Relaxed structures from a DFT study of N2 adsorbed on fluorinated β-Ga2O3(010), with 2.9 terminal F and 8.7 bridging F per nm²

They can include metastable forms and reference structures, such as a clean host or a free molecule. Learned potentials proposed many of the starting structures, and made any amorphous part.

A slab (F32Ga48N2O56), relaxed in r2SCAN+rVV10 with the first 48 atoms held:
138
Lattice="11.595 0 0 -2.9132 11.8541 0 0 0 27" pbc="T T F"
F 0.421 1.846 5.002
F 6.207 1.847 5.006
F 2.45 10.017 5.001
F 8.243 10.016 5
F 1.438 5.93 5.186
F 7.235 5.929 5.186
F 4.337 5.929 5.371
F 10.134 5.93 5.371
Ga 0.072 5.023 6.224
Ga 5.868 5.022 6.224
Ga 2.802 6.839 6.224
Ga 8.6 6.838 6.224
F 1.545 0.019 6.572
F 7.342 0.02 6.572
Ga 1.179 1.976 6.566
Ga 6.975 1.976 6.567
O 1.456 3.825 6.609
F 4.438 3.794 6.647
O 7.253 3.825 6.608
F 10.237 3.793 6.646
O 1.418 8.035 6.608
O 7.216 8.034 6.609
F -1.565 8.067 6.646
F 4.232 8.066 6.645
Ga 1.692 9.885 6.566
Ga 7.489 9.884 6.566
F 1.327 11.842 6.574
F 7.125 11.844 6.573
O 0.003 5.939 7.832
O 2.871 5.923 7.832
O 5.801 5.938 7.832
O 8.669 5.922 7.832
O 2.711 2.022 7.922
O 8.508 2.022 7.923
Ga 2.882 4.02 7.894
Ga 8.68 4.019 7.893
Ga -0.009 7.841 7.893
Ga 5.79 7.84 7.894
O 0.161 9.838 7.921
O 5.959 9.839 7.92
Ga 4.268 1.071 8.055
Ga 10.066 1.071 8.054
O 0.104 1.823 8.086
O 5.9 1.823 8.087
O 2.77 10.037 8.085
O 8.567 10.038 8.085
Ga -1.396 10.79 8.053
Ga 4.402 10.79 8.053
Ga 5.764 4.85 9.322
Ga -0.033 4.852 9.325
Ga 2.907 7.013 9.32
Ga 8.707 7.006 9.329
O 4.16 3.968 9.374
O 9.955 3.974 9.376
O -1.283 7.887 9.377
O 4.514 7.891 9.372
O 1.539 3.848 9.472
O 7.336 3.849 9.472
O 1.335 8.013 9.47
O 7.133 8.011 9.47
O 4.264 0.06 9.588
O 10.062 0.062 9.588
Ga 1.341 1.858 9.561
Ga 7.138 1.858 9.563
Ga 1.531 10.002 9.561
Ga 7.33 10.003 9.56
O -1.392 11.8 9.587
O 4.406 11.799 9.588
Ga 2.99 4.075 10.891
Ga 8.784 4.081 10.894
O 0.069 5.869 10.868
O 5.861 5.87 10.865
O 2.812 5.986 10.859
O 8.605 5.994 10.877
Ga -0.114 7.783 10.901
Ga 5.688 7.783 10.888
O 2.79 2.085 10.986
O 8.587 2.087 10.985
O 0.08 9.779 10.984
O 5.88 9.776 10.983
Ga 4.361 1.079 11.131
Ga 10.158 1.085 11.13
O 0.171 1.961 11.08
O 5.966 1.959 11.081
O 2.701 9.898 11.079
O 8.498 9.898 11.076
Ga -1.492 10.778 11.129
Ga 4.306 10.777 11.129
O 4.225 4.111 12.372
O 10.023 4.112 12.37
Ga 0.057 4.868 12.407
Ga 5.857 4.864 12.401
Ga 2.812 7.007 12.384
Ga 8.624 7.006 12.418
O -1.336 7.742 12.378
O 4.447 7.752 12.359
O 1.611 3.91 12.54
O 7.408 3.904 12.534
O 7.056 7.948 12.537
O 1.255 7.951 12.517
O 1.46 0.009 12.623
O 7.254 0.011 12.622
Ga 1.445 1.911 12.561
Ga 7.242 1.913 12.561
Ga 1.417 9.94 12.556
Ga 7.219 9.948 12.556
O 1.411 11.843 12.622
O 7.205 11.851 12.62
F -0.112 2.136 13.809
O 2.875 2.104 13.843
F 5.683 2.133 13.816
O 8.668 2.106 13.849
F 2.981 9.716 13.81
F 8.765 9.734 13.792
O 5.794 9.752 13.846
Ga 3.138 3.954 13.881
Ga 8.945 3.954 13.886
F 0.079 5.943 13.9
F 2.786 5.92 13.862
F 5.871 5.946 13.885
F 8.555 5.895 13.878
Ga -0.263 7.899 13.925
Ga 5.522 7.904 13.877
O 0 9.749 13.858
Ga 4.253 0.903 14.228
Ga 10.053 0.909 14.229
Ga -1.393 10.94 14.226
Ga 4.41 10.948 14.226
F 11.585 0.002 15.085
F 2.873 11.847 15.086
F 2.887 0 15.27
F 8.686 0.001 15.269
F -1.327 7.801 15.322
F 9.718 4.086 15.446
F 4.726 7.777 15.43
F 3.825 4.114 15.476
N 1.458 7.776 15.649
N 1.996 7.778 16.598

A slab (F32Ga48N2O56), relaxed in r2SCAN+rVV10 with the first 48 atoms held:
138
Lattice="11.595 0 0 -2.9132 11.8541 0 0 0 27" pbc="T T F"
F 0.421 1.846 5.002
F 6.207 1.847 5.006
F 2.45 10.017 5.001
F 8.243 10.016 5
F 1.438 5.93 5.186
F 7.235 5.929 5.186
F 4.337 5.929 5.371
F 10.134 5.93 5.371
Ga 0.072 5.023 6.224
Ga 5.868 5.022 6.224
Ga 2.802 6.839 6.224
Ga 8.6 6.838 6.224
F 1.545 0.019 6.572
F 7.342 0.02 6.572
Ga 1.179 1.976 6.566
Ga 6.975 1.976 6.567
O 1.456 3.825 6.609
F 4.438 3.794 6.647
O 7.253 3.825 6.608
F 10.237 3.793 6.646
O 1.418 8.035 6.608
O 7.216 8.034 6.609
F -1.565 8.067 6.646
F 4.232 8.066 6.645
Ga 1.692 9.885 6.566
Ga 7.489 9.884 6.566
F 1.327 11.842 6.574
F 7.125 11.844 6.573
O 0.003 5.939 7.832
O 2.871 5.923 7.832
O 5.801 5.938 7.832
O 8.669 5.922 7.832
O 2.711 2.022 7.922
O 8.508 2.022 7.923
Ga 2.882 4.02 7.894
Ga 8.68 4.019 7.893
Ga -0.009 7.841 7.893
Ga 5.79 7.84 7.894
O 0.161 9.838 7.921
O 5.959 9.839 7.92
Ga 4.268 1.071 8.055
Ga 10.066 1.071 8.054
O 0.104 1.823 8.086
O 5.9 1.823 8.087
O 2.77 10.037 8.085
O 8.567 10.038 8.085
Ga -1.396 10.79 8.053
Ga 4.402 10.79 8.053
Ga 5.764 4.85 9.322
Ga -0.033 4.851 9.324
Ga 2.907 7.013 9.319
Ga 8.707 7.006 9.329
O 4.16 3.967 9.373
O 9.955 3.974 9.376
O -1.283 7.887 9.377
O 4.513 7.891 9.372
O 1.539 3.848 9.471
O 7.336 3.849 9.472
O 1.335 8.013 9.469
O 7.133 8.011 9.47
O 4.264 0.06 9.588
O 10.062 0.062 9.588
Ga 1.341 1.858 9.561
Ga 7.139 1.858 9.562
Ga 1.531 10.002 9.561
Ga 7.33 10.003 9.559
O -1.392 11.8 9.587
O 4.406 11.799 9.588
Ga 2.99 4.075 10.89
Ga 8.784 4.081 10.894
O 0.07 5.869 10.868
O 5.861 5.87 10.865
O 2.812 5.986 10.858
O 8.605 5.994 10.877
Ga -0.114 7.783 10.9
Ga 5.688 7.783 10.888
O 2.79 2.085 10.985
O 8.587 2.087 10.984
O 0.081 9.779 10.983
O 5.88 9.776 10.983
Ga 4.361 1.079 11.131
Ga 10.159 1.085 11.129
O 0.171 1.961 11.08
O 5.966 1.959 11.081
O 2.701 9.898 11.079
O 8.498 9.898 11.076
Ga -1.492 10.778 11.129
Ga 4.306 10.777 11.129
O 4.226 4.11 12.371
O 10.023 4.111 12.37
Ga 0.057 4.868 12.406
Ga 5.857 4.864 12.4
Ga 2.812 7.007 12.384
Ga 8.624 7.006 12.418
O -1.336 7.742 12.378
O 4.447 7.753 12.359
O 1.612 3.91 12.539
O 7.408 3.904 12.534
O 7.057 7.949 12.537
O 1.255 7.951 12.517
O 1.46 0.009 12.622
O 7.254 0.011 12.622
Ga 1.445 1.911 12.56
Ga 7.243 1.913 12.56
Ga 1.417 9.941 12.556
Ga 7.219 9.948 12.556
O 1.412 11.843 12.622
O 7.205 11.851 12.62
F -0.111 2.136 13.809
O 2.875 2.104 13.843
F 5.683 2.133 13.816
O 8.668 2.106 13.849
F 2.981 9.716 13.809
F 8.766 9.735 13.792
O 5.794 9.752 13.846
Ga 3.138 3.954 13.881
Ga 8.945 3.954 13.886
F 0.078 5.942 13.899
F 2.785 5.92 13.861
F 5.871 5.946 13.884
F 8.555 5.894 13.878
Ga -0.262 7.898 13.925
Ga 5.522 7.904 13.877
O 0.001 9.749 13.858
Ga 4.253 0.903 14.228
Ga 10.054 0.909 14.229
Ga -1.393 10.94 14.226
Ga 4.41 10.948 14.226
F 11.586 0.002 15.084
F 2.873 11.846 15.086
F 2.887 0 15.27
F 8.686 0.001 15.268
F -1.325 7.799 15.322
F 9.72 4.085 15.445
F 4.725 7.776 15.429
F 3.826 4.115 15.475
N 1.46 7.771 15.645
N 2 7.774 16.594
